Relaxed structures from a DFT study of Sn at the Σ5 (001) twist grain boundary in bcc Mo

They can include metastable forms and reference structures, such as a clean host or a free molecule. Learned potentials proposed many of the starting structures, and made any amorphous part.

A slab (163 Mo and 1 Sn atoms), relaxed in r2SCAN with the first 32 atoms held:
164
Lattice="9.9636 0 0 0 9.9636 0 0 0 38.3" pbc="T T F"
Mo 6.091 0.108 15.738
Mo 8.925 0.887 15.743
Mo 5.013 2.987 15.703
Mo 1.109 5.09 15.738
Mo 3.943 5.869 15.743
Mo 0.031 7.969 15.703
Mo 1.841 2.189 15.95
Mo 8.189 3.787 15.952
Mo 6.823 7.171 15.95
Mo 3.207 8.769 15.952
Mo 3.747 1.057 17.239
Mo 6.282 4.921 17.241
Mo 8.729 6.039 17.239
Mo 1.3 9.903 17.241
Mo 6.525 2.136 17.725
Mo 3.495 3.86 17.706
Mo 1.543 7.118 17.725
Mo 8.477 8.842 17.706
Mo 9.441 1.721 18.032
Mo 0.591 4.265 18.031
Mo 4.458 6.703 18.032
Mo 5.572 9.247 18.031
Mo 1.653 2.368 19.405
Mo 8.374 3.621 19.4
Mo 6.635 7.35 19.405
Mo 3.392 8.603 19.4
Mo 7.506 0.505 19.589
Mo 4.61 1.551 19.585
Mo 5.417 4.436 19.588
Mo 2.524 5.487 19.589
Mo 9.592 6.533 19.585
Mo 0.435 9.418 19.588
Mo 8.782 1.109 6.5
Mo 2.247 1.884 6.504
Mo 4.794 3.1 6.502
Mo 8.228 3.88 6.504
Mo 0.807 5.09 6.501
Mo 4.245 5.867 6.501
Mo 6.788 7.077 6.504
Mo 0.258 7.858 6.502
Mo 2.805 9.074 6.504
Mo 6.234 9.848 6.5
Mo 1.018 0.007 7.944
Mo 4.033 0.987 7.944
Mo 6.995 1.999 7.941
Mo 0.049 2.979 7.94
Mo 3.01 3.99 7.943
Mo 6.027 4.974 7.946
Mo 8.989 5.984 7.946
Mo 2.042 6.968 7.943
Mo 5.003 7.979 7.94
Mo 8.021 8.959 7.941
Mo 6.015 0 9.538
Mo 9 0.994 9.538
Mo 5.013 2.988 9.534
Mo 8.008 3.982 9.549
Mo 1.027 4.985 9.538
Mo 4.025 5.973 9.538
Mo 7.007 6.975 9.549
Mo 0.039 7.97 9.534
Mo 2.03 1.991 9.55
Mo 3.022 8.967 9.55
Mo 4.016 0.996 11.111
Mo 7.006 1.994 11.098
Mo 0.035 2.988 11.098
Mo 3.025 3.982 11.099
Mo 6.018 4.979 11.109
Mo 8.997 5.978 11.109
Mo 2.026 6.976 11.099
Mo 5.016 7.97 11.098
Mo 8.009 8.964 11.098
Mo 1.035 9.962 11.11
Mo 6.013 0.007 12.674
Mo 9.001 0.988 12.675
Mo 2.018 1.996 12.721
Mo 5.015 2.99 12.665
Mo 8.017 3.98 12.721
Mo 1.027 4.992 12.673
Mo 4.024 5.967 12.674
Mo 6.997 6.978 12.721
Mo 0.035 7.969 12.665
Mo 3.032 8.962 12.721
Mo 7.007 2.013 14.229
Mo 0.034 2.987 14.222
Mo 3.026 3.965 14.229
Mo 2.025 6.994 14.23
Mo 5.016 7.972 14.222
Mo 8.007 8.946 14.229
Mo 1.073 0.006 14.261
Mo 3.977 0.988 14.26
Mo 6.052 4.99 14.26
Mo 8.962 5.968 14.259
Mo 7.502 5.486 21.05
Mo 2.519 0.505 21.054
Mo 9.499 1.538 21.057
Mo 6.524 2.494 21.064
Mo 3.498 3.496 21.066
Mo 0.527 4.455 21.055
Mo 4.516 6.518 21.054
Mo 1.542 7.476 21.064
Mo 8.479 8.48 21.063
Mo 5.506 9.438 21.053
Mo 1.524 2.49 22.629
Mo 8.497 3.504 22.622
Mo 6.506 7.471 22.617
Mo 3.513 8.487 22.622
Mo 7.5 0.506 22.658
Mo 4.512 1.504 22.658
Mo 5.504 4.491 22.658
Mo 2.517 5.487 22.659
Mo 9.495 6.484 22.658
Mo 0.523 9.475 22.658
Mo 2.514 0.507 24.2
Mo 9.491 1.509 24.2
Mo 6.505 2.501 24.192
Mo 3.51 3.494 24.206
Mo 0.524 4.492 24.199
Mo 7.498 5.488 24.194
Mo 4.509 6.49 24.194
Mo 1.523 7.483 24.192
Mo 8.493 8.477 24.2
Mo 5.505 9.475 24.193
Mo 7.496 0.512 25.799
Mo 4.512 1.511 25.802
Mo 1.52 2.501 25.819
Mo 8.491 3.492 25.795
Mo 5.501 4.493 25.798
Mo 2.508 5.491 25.804
Mo 9.496 6.487 25.798
Mo 6.502 7.482 25.765
Mo 3.507 8.48 25.791
Mo 0.525 9.477 25.802
Mo 6.5 2.502 27.315
Mo 7.508 5.485 27.338
Mo 4.5 6.474 27.336
Mo 1.518 7.485 27.313
Mo 8.497 8.494 27.339
Mo 5.487 9.484 27.334
Mo 2.506 0.51 27.357
Mo 9.487 1.512 27.354
Mo 3.511 3.493 27.357
Mo 0.527 4.497 27.354
Mo 6.498 7.484 28.883
Mo 7.465 0.523 28.958
Mo 4.5 1.53 28.98
Mo 1.516 2.501 29.023
Mo 8.497 3.478 28.979
Mo 5.529 4.484 28.959
Mo 2.49 5.486 28.98
Mo 9.5 6.517 28.959
Mo 3.497 8.454 28.957
Mo 0.54 9.482 28.978
Mo 6.501 2.504 30.315
Mo 1.518 7.489 30.314
Mo 2.664 0.514 30.408
Mo 9.49 1.357 30.405
Mo 3.505 3.65 30.406
Mo 0.368 4.494 30.405
Mo 7.514 5.621 30.413
Mo 4.63 6.471 30.412
Mo 8.362 8.504 30.415
Mo 5.478 9.354 30.411
Mo 6.495 7.489 31.793
Sn 1.515 2.504 32.041

A slab (163 Mo and 1 Sn atoms), relaxed in r2SCAN with the first 32 atoms held:
164
Lattice="9.9636 0 0 0 9.9636 0 0 0 38.3" pbc="T T F"
Mo 6.091 0.108 15.738
Mo 8.925 0.887 15.743
Mo 5.013 2.987 15.703
Mo 1.109 5.09 15.738
Mo 3.943 5.869 15.743
Mo 0.031 7.969 15.703
Mo 1.841 2.189 15.95
Mo 8.189 3.787 15.952
Mo 6.823 7.171 15.95
Mo 3.207 8.769 15.952
Mo 3.747 1.057 17.239
Mo 6.282 4.921 17.241
Mo 8.729 6.039 17.239
Mo 1.3 9.903 17.241
Mo 6.525 2.136 17.725
Mo 3.495 3.86 17.706
Mo 1.543 7.118 17.725
Mo 8.477 8.842 17.706
Mo 9.441 1.721 18.032
Mo 0.591 4.265 18.031
Mo 4.458 6.703 18.032
Mo 5.572 9.247 18.031
Mo 1.653 2.368 19.405
Mo 8.374 3.621 19.4
Mo 6.635 7.35 19.405
Mo 3.392 8.603 19.4
Mo 7.506 0.505 19.589
Mo 4.61 1.551 19.585
Mo 5.417 4.436 19.588
Mo 2.524 5.487 19.589
Mo 9.592 6.533 19.585
Mo 0.435 9.418 19.588
Sn 2.037 2.029 6.059
Mo 9.107 1.026 6.542
Mo 1.077 5.136 6.526
Mo 7.151 7.15 6.507
Mo 9.881 7.713 6.496
Mo 2.995 9.107 6.534
Mo 6.033 9.758 6.527
Mo 5.009 2.989 6.553
Mo 7.925 3.97 6.556
Mo 4.028 5.937 6.56
Mo 4.045 0.976 7.936
Mo 7.017 1.99 7.885
Mo 9.962 2.992 7.911
Mo 3.05 4.014 7.936
Mo 6.013 4.969 7.92
Mo 2.052 6.986 7.909
Mo 5.005 7.947 7.921
Mo 8.02 8.989 7.946
Mo 1.033 9.959 7.945
Mo 8.996 5.94 7.966
Mo 6.018 0.002 9.543
Mo 2.034 2.001 9.495
Mo 0.045 7.964 9.527
Mo 9.009 1 9.555
Mo 5.021 2.984 9.553
Mo 7.995 3.969 9.574
Mo 1.036 4.979 9.551
Mo 4.024 5.976 9.569
Mo 7.008 6.97 9.56
Mo 3.03 8.967 9.563
Mo 1.04 0.006 11.1
Mo 4.013 0.996 11.101
Mo 7.01 1.989 11.086
Mo 0.039 2.985 11.084
Mo 3.029 3.981 11.092
Mo 6.016 4.977 11.105
Mo 9.001 5.964 11.115
Mo 2.029 6.981 11.089
Mo 5.019 7.975 11.095
Mo 8.022 8.962 11.098
Mo 6.012 0.007 12.671
Mo 9.005 0.987 12.679
Mo 2.02 1.994 12.698
Mo 5.018 2.989 12.668
Mo 8.02 3.976 12.723
Mo 1.031 4.991 12.675
Mo 4.021 5.965 12.68
Mo 7 6.977 12.723
Mo 0.035 7.972 12.658
Mo 3.035 8.961 12.723
Mo 7.008 2.01 14.226
Mo 0.037 2.988 14.217
Mo 3.026 3.963 14.228
Mo 2.026 6.993 14.225
Mo 5.019 7.972 14.222
Mo 8.011 8.945 14.229
Mo 1.073 0.009 14.255
Mo 3.978 0.986 14.256
Mo 6.054 4.987 14.259
Mo 8.963 5.967 14.261
Mo 2.522 0.504 21.051
Mo 9.5 1.536 21.055
Mo 6.526 2.494 21.066
Mo 3.499 3.496 21.064
Mo 0.528 4.455 21.054
Mo 7.504 5.486 21.051
Mo 4.519 6.518 21.053
Mo 1.544 7.475 21.065
Mo 8.481 8.478 21.064
Mo 5.51 9.437 21.054
Mo 1.527 2.488 22.621
Mo 8.498 3.503 22.622
Mo 6.509 7.47 22.621
Mo 3.517 8.485 22.622
Mo 7.502 0.505 22.658
Mo 4.516 1.502 22.658
Mo 5.508 4.49 22.658
Mo 2.521 5.487 22.658
Mo 9.498 6.484 22.658
Mo 0.526 9.472 22.658
Mo 2.519 0.503 24.197
Mo 9.495 1.507 24.196
Mo 6.51 2.498 24.196
Mo 3.516 3.491 24.202
Mo 0.53 4.49 24.196
Mo 7.501 5.485 24.197
Mo 4.513 6.488 24.196
Mo 1.528 7.48 24.195
Mo 8.498 8.473 24.202
Mo 5.511 9.472 24.196
Mo 7.5 0.508 25.804
Mo 4.52 1.503 25.802
Mo 1.526 2.498 25.782
Mo 8.495 3.493 25.795
Mo 5.51 4.489 25.802
Mo 2.518 5.49 25.804
Mo 9.502 6.485 25.802
Mo 6.508 7.479 25.782
Mo 3.514 8.474 25.795
Mo 0.528 9.471 25.802
Mo 2.519 0.496 27.344
Mo 9.485 1.503 27.342
Mo 6.507 2.498 27.317
Mo 3.527 3.494 27.345
Mo 0.528 4.502 27.341
Mo 7.501 5.477 27.344
Mo 4.503 6.485 27.342
Mo 1.525 7.48 27.317
Mo 8.509 8.475 27.344
Mo 5.51 9.483 27.341
Mo 1.524 2.497 28.899
Mo 6.505 7.479 28.899
Mo 7.482 0.515 28.982
Mo 4.523 1.523 28.984
Mo 8.49 3.476 28.982
Mo 5.529 4.482 28.982
Mo 2.5 5.497 28.981
Mo 9.505 6.505 28.983
Mo 3.508 8.458 28.983
Mo 0.547 9.464 28.982
Mo 6.507 2.5 30.324
Mo 1.526 7.482 30.324
Mo 2.534 0.637 30.422
Mo 9.623 1.489 30.421
Mo 3.386 3.51 30.423
Mo 0.513 4.363 30.419
Mo 7.516 5.619 30.422
Mo 4.642 6.471 30.421
Mo 8.368 8.492 30.423
Mo 5.495 9.345 30.419
Mo 1.523 2.501 31.805
Mo 6.505 7.483 31.805

A slab (163 Mo and 1 Sn atoms), relaxed in r2SCAN with the first 32 atoms held:
164
Lattice="9.9636 0 0 0 9.9636 0 0 0 38.3" pbc="T T F"
Mo 6.091 0.108 15.738
Mo 8.925 0.887 15.743
Mo 5.013 2.987 15.703
Mo 1.109 5.09 15.738
Mo 3.943 5.869 15.743
Mo 0.031 7.969 15.703
Mo 1.841 2.189 15.95
Mo 8.189 3.787 15.952
Mo 6.823 7.171 15.95
Mo 3.207 8.769 15.952
Mo 3.747 1.057 17.239
Mo 6.282 4.921 17.241
Mo 8.729 6.039 17.239
Mo 1.3 9.903 17.241
Mo 6.525 2.136 17.725
Mo 3.495 3.86 17.706
Mo 1.543 7.118 17.725
Mo 8.477 8.842 17.706
Mo 9.441 1.721 18.032
Mo 0.591 4.265 18.031
Mo 4.458 6.703 18.032
Mo 5.572 9.247 18.031
Mo 1.653 2.368 19.405
Mo 8.374 3.621 19.4
Mo 6.635 7.35 19.405
Mo 3.392 8.603 19.4
Mo 7.506 0.505 19.589
Mo 4.61 1.551 19.585
Mo 5.417 4.436 19.588
Mo 2.524 5.487 19.589
Mo 9.592 6.533 19.585
Mo 0.435 9.418 19.588
Mo 8.78 1.109 6.5
Mo 2.245 1.885 6.504
Mo 4.793 3.099 6.502
Mo 8.226 3.88 6.504
Mo 0.806 5.091 6.501
Mo 4.243 5.868 6.501
Mo 6.786 7.079 6.504
Mo 0.256 7.859 6.502
Mo 2.804 9.075 6.504
Mo 6.232 9.85 6.5
Mo 1.017 0.008 7.944
Mo 4.032 0.988 7.944
Mo 6.993 1.999 7.941
Mo 0.048 2.98 7.94
Mo 3.008 3.991 7.943
Mo 6.025 4.974 7.946
Mo 8.987 5.984 7.946
Mo 2.041 6.968 7.943
Mo 5.001 7.979 7.94
Mo 8.019 8.96 7.941
Mo 6.013 0.001 9.538
Mo 8.999 0.994 9.538
Mo 5.011 2.988 9.534
Mo 8.007 3.983 9.549
Mo 1.026 4.986 9.538
Mo 4.023 5.973 9.538
Mo 7.006 6.976 9.549
Mo 0.037 7.971 9.534
Mo 2.028 1.992 9.55
Mo 3.021 8.967 9.55
Mo 4.015 0.996 11.111
Mo 7.005 1.995 11.098
Mo 0.034 2.988 11.098
Mo 3.024 3.982 11.099
Mo 6.017 4.98 11.109
Mo 8.995 5.979 11.109
Mo 2.025 6.977 11.099
Mo 5.015 7.971 11.098
Mo 8.008 8.964 11.098
Mo 1.034 9.962 11.111
Mo 6.013 0.007 12.674
Mo 9 0.989 12.675
Mo 2.018 1.996 12.721
Mo 5.014 2.99 12.665
Mo 8.016 3.981 12.721
Mo 1.026 4.992 12.673
Mo 4.023 5.967 12.674
Mo 6.996 6.978 12.721
Mo 0.035 7.969 12.665
Mo 3.031 8.962 12.721
Mo 7.006 2.013 14.229
Mo 0.033 2.988 14.222
Mo 3.026 3.965 14.23
Mo 2.024 6.994 14.23
Mo 5.016 7.972 14.222
Mo 8.007 8.947 14.229
Mo 1.073 0.007 14.261
Mo 3.977 0.988 14.26
Mo 6.051 4.991 14.26
Mo 8.961 5.968 14.259
Mo 2.524 0.502 21.052
Mo 9.503 1.535 21.058
Mo 6.529 2.494 21.066
Mo 3.499 3.495 21.069
Mo 0.529 4.455 21.054
Mo 7.506 5.485 21.054
Mo 4.521 6.517 21.053
Mo 1.544 7.475 21.071
Mo 8.483 8.477 21.063
Mo 5.512 9.436 21.057
Mo 1.53 2.486 22.624
Mo 8.501 3.501 22.622
Mo 6.513 7.469 22.617
Mo 3.518 8.483 22.621
Mo 7.506 0.503 22.657
Mo 4.52 1.503 22.657
Mo 5.51 4.49 22.654
Mo 2.523 5.484 22.657
Mo 9.503 6.481 22.657
Mo 0.528 9.472 22.656
Mo 2.525 0.502 24.2
Mo 9.5 1.505 24.213
Mo 6.511 2.495 24.197
Mo 3.517 3.491 24.213
Mo 0.532 4.488 24.197
Mo 7.503 5.478 24.203
Mo 4.517 6.486 24.192
Mo 1.532 7.48 24.201
Mo 8.502 8.471 24.199
Mo 5.517 9.47 24.196
Mo 7.503 0.511 25.797
Mo 4.518 1.498 25.8
Mo 1.526 2.492 25.795
Mo 8.507 3.488 25.796
Mo 5.524 4.488 25.79
Mo 2.524 5.481 25.802
Mo 9.509 6.481 25.803
Mo 6.511 7.484 25.776
Mo 3.51 8.475 25.793
Mo 0.531 9.469 25.797
Mo 2.52 0.488 27.346
Mo 6.511 2.504 27.314
Mo 0.532 4.5 27.337
Mo 7.51 5.47 27.348
Mo 4.509 6.482 27.329
Mo 1.53 7.481 27.317
Mo 8.517 8.467 27.339
Mo 5.512 9.481 27.335
Mo 9.49 1.498 27.382
Mo 3.523 3.482 27.359
Mo 7.477 0.498 28.943
Mo 1.509 2.482 28.93
Mo 6.511 7.481 28.892
Mo 4.522 1.515 28.973
Mo 8.49 3.488 28.961
Mo 5.544 4.492 28.97
Mo 2.504 5.498 28.971
Mo 9.513 6.505 28.997
Mo 3.53 8.459 28.983
Mo 0.573 9.434 28.964
Mo 6.531 2.482 30.321
Mo 1.538 7.489 30.314
Mo 2.538 0.685 30.431
Mo 0.61 4.347 30.419
Mo 7.514 5.633 30.404
Mo 4.643 6.465 30.414
Mo 8.397 8.486 30.43
Mo 5.486 9.357 30.412
Mo 3.536 3.549 30.454
Sn 9.43 1.404 30.886
Mo 1.834 2.664 31.83
Mo 6.527 7.485 31.795

A slab (164 Mo and 1 Sn atoms), relaxed in r2SCAN with the first 32 atoms held:
165
Lattice="9.9636 0 0 0 9.9636 0 0 0 38.3" pbc="T T F"
Mo 6.091 0.108 15.738
Mo 8.925 0.887 15.743
Mo 5.013 2.987 15.703
Mo 1.109 5.09 15.738
Mo 3.943 5.869 15.743
Mo 0.031 7.969 15.703
Mo 1.841 2.189 15.95
Mo 8.189 3.787 15.952
Mo 6.823 7.171 15.95
Mo 3.207 8.769 15.952
Mo 3.747 1.057 17.239
Mo 6.282 4.921 17.241
Mo 8.729 6.039 17.239
Mo 1.3 9.903 17.241
Mo 6.525 2.136 17.725
Mo 3.495 3.86 17.706
Mo 1.543 7.118 17.725
Mo 8.477 8.842 17.706
Mo 9.441 1.721 18.032
Mo 0.591 4.265 18.031
Mo 4.458 6.703 18.032
Mo 5.572 9.247 18.031
Mo 1.653 2.368 19.405
Mo 8.374 3.621 19.4
Mo 6.635 7.35 19.405
Mo 3.392 8.603 19.4
Mo 7.506 0.505 19.589
Mo 4.61 1.551 19.585
Mo 5.417 4.436 19.588
Mo 2.524 5.487 19.589
Mo 9.592 6.533 19.585
Mo 0.435 9.418 19.588
Mo 8.779 1.109 6.5
Mo 2.245 1.885 6.504
Mo 4.792 3.1 6.502
Mo 8.226 3.88 6.504
Mo 0.806 5.091 6.501
Mo 4.242 5.868 6.501
Mo 6.786 7.079 6.504
Mo 0.256 7.859 6.502
Mo 2.803 9.074 6.504
Mo 6.233 9.85 6.5
Mo 1.017 0.008 7.944
Mo 4.032 0.987 7.944
Mo 6.993 1.999 7.941
Mo 0.047 2.98 7.94
Mo 3.008 3.991 7.943
Mo 6.025 4.974 7.946
Mo 8.987 5.984 7.946
Mo 2.04 6.968 7.943
Mo 5.001 7.979 7.94
Mo 8.019 8.959 7.941
Mo 6.013 0.001 9.538
Mo 8.999 0.994 9.538
Mo 2.028 1.992 9.55
Mo 5.011 2.988 9.534
Mo 8.007 3.983 9.549
Mo 1.025 4.986 9.538
Mo 4.023 5.973 9.538
Mo 7.005 6.976 9.549
Mo 0.037 7.971 9.534
Mo 3.02 8.967 9.55
Mo 4.015 0.996 11.11
Mo 7.005 1.994 11.098
Mo 0.034 2.988 11.098
Mo 3.024 3.982 11.099
Mo 6.017 4.98 11.109
Mo 8.995 5.979 11.109
Mo 2.025 6.977 11.099
Mo 5.015 7.971 11.098
Mo 8.007 8.964 11.098
Mo 1.034 9.962 11.11
Mo 6.012 0.007 12.674
Mo 9 0.988 12.675
Mo 2.017 1.996 12.721
Mo 5.014 2.99 12.665
Mo 8.016 3.981 12.721
Mo 1.026 4.992 12.673
Mo 4.023 5.967 12.674
Mo 6.996 6.978 12.721
Mo 0.034 7.969 12.665
Mo 3.031 8.962 12.721
Mo 7.006 2.013 14.229
Mo 0.033 2.987 14.222
Mo 3.026 3.965 14.229
Mo 2.024 6.994 14.23
Mo 5.016 7.972 14.222
Mo 8.007 8.947 14.229
Mo 1.072 0.007 14.261
Mo 3.976 0.988 14.26
Mo 6.051 4.991 14.26
Mo 8.961 5.968 14.259
Mo 2.523 0.501 21.052
Mo 9.501 1.535 21.057
Mo 6.527 2.491 21.067
Mo 3.499 3.493 21.065
Mo 0.527 4.453 21.054
Mo 7.505 5.483 21.052
Mo 4.519 6.515 21.055
Mo 1.545 7.473 21.067
Mo 8.482 8.476 21.063
Mo 5.512 9.434 21.056
Mo 1.529 2.484 22.62
Mo 8.5 3.498 22.623
Mo 6.511 7.465 22.622
Mo 3.519 8.48 22.619
Mo 7.504 0.501 22.659
Mo 4.52 1.498 22.657
Mo 5.51 4.485 22.656
Mo 2.522 5.483 22.657
Mo 9.499 6.479 22.656
Mo 0.527 9.468 22.658
Mo 2.523 0.496 24.194
Mo 9.496 1.499 24.201
Mo 6.512 2.49 24.2
Mo 3.519 3.485 24.202
Mo 0.53 4.482 24.195
Mo 7.502 5.478 24.198
Mo 4.516 6.482 24.197
Mo 1.53 7.474 24.195
Mo 8.499 8.468 24.201
Mo 5.514 9.466 24.198
Mo 7.504 0.503 25.815
Mo 4.526 1.495 25.799
Mo 1.529 2.488 25.779
Mo 8.5 3.483 25.801
Mo 5.515 4.483 25.799
Mo 2.519 5.483 25.802
Mo 9.501 6.476 25.797
Mo 6.511 7.474 25.785
Mo 3.515 8.47 25.789
Mo 0.528 9.464 25.802
Mo 2.521 0.486 27.336
Mo 6.51 2.496 27.334
Mo 3.527 3.486 27.344
Mo 0.526 4.489 27.338
Mo 7.501 5.467 27.345
Mo 4.506 6.476 27.344
Mo 1.532 7.464 27.314
Mo 8.514 8.458 27.348
Mo 9.491 1.494 27.362
Mo 5.511 9.471 27.352
Mo 1.536 2.497 28.892
Mo 6.508 7.464 28.903
Mo 7.485 0.496 28.988
Mo 4.513 1.513 28.965
Mo 8.494 3.461 28.992
Mo 5.517 4.504 28.973
Mo 2.505 5.48 28.991
Mo 9.517 6.48 28.961
Mo 3.511 8.444 28.963
Mo 0.557 9.464 28.968
Mo 1.503 7.5 30.317
Mo 2.538 0.602 30.404
Mo 6.477 2.47 30.371
Mo 3.433 3.5 30.414
Mo 0.544 4.352 30.411
Mo 7.48 5.583 30.414
Mo 4.619 6.464 30.425
Mo 8.454 8.412 30.429
Mo 5.483 9.371 30.441
Mo 9.618 1.485 30.499
Mo 1.539 2.47 31.802
Mo 6.545 7.511 31.813
Sn 7.515 0.494 32.134
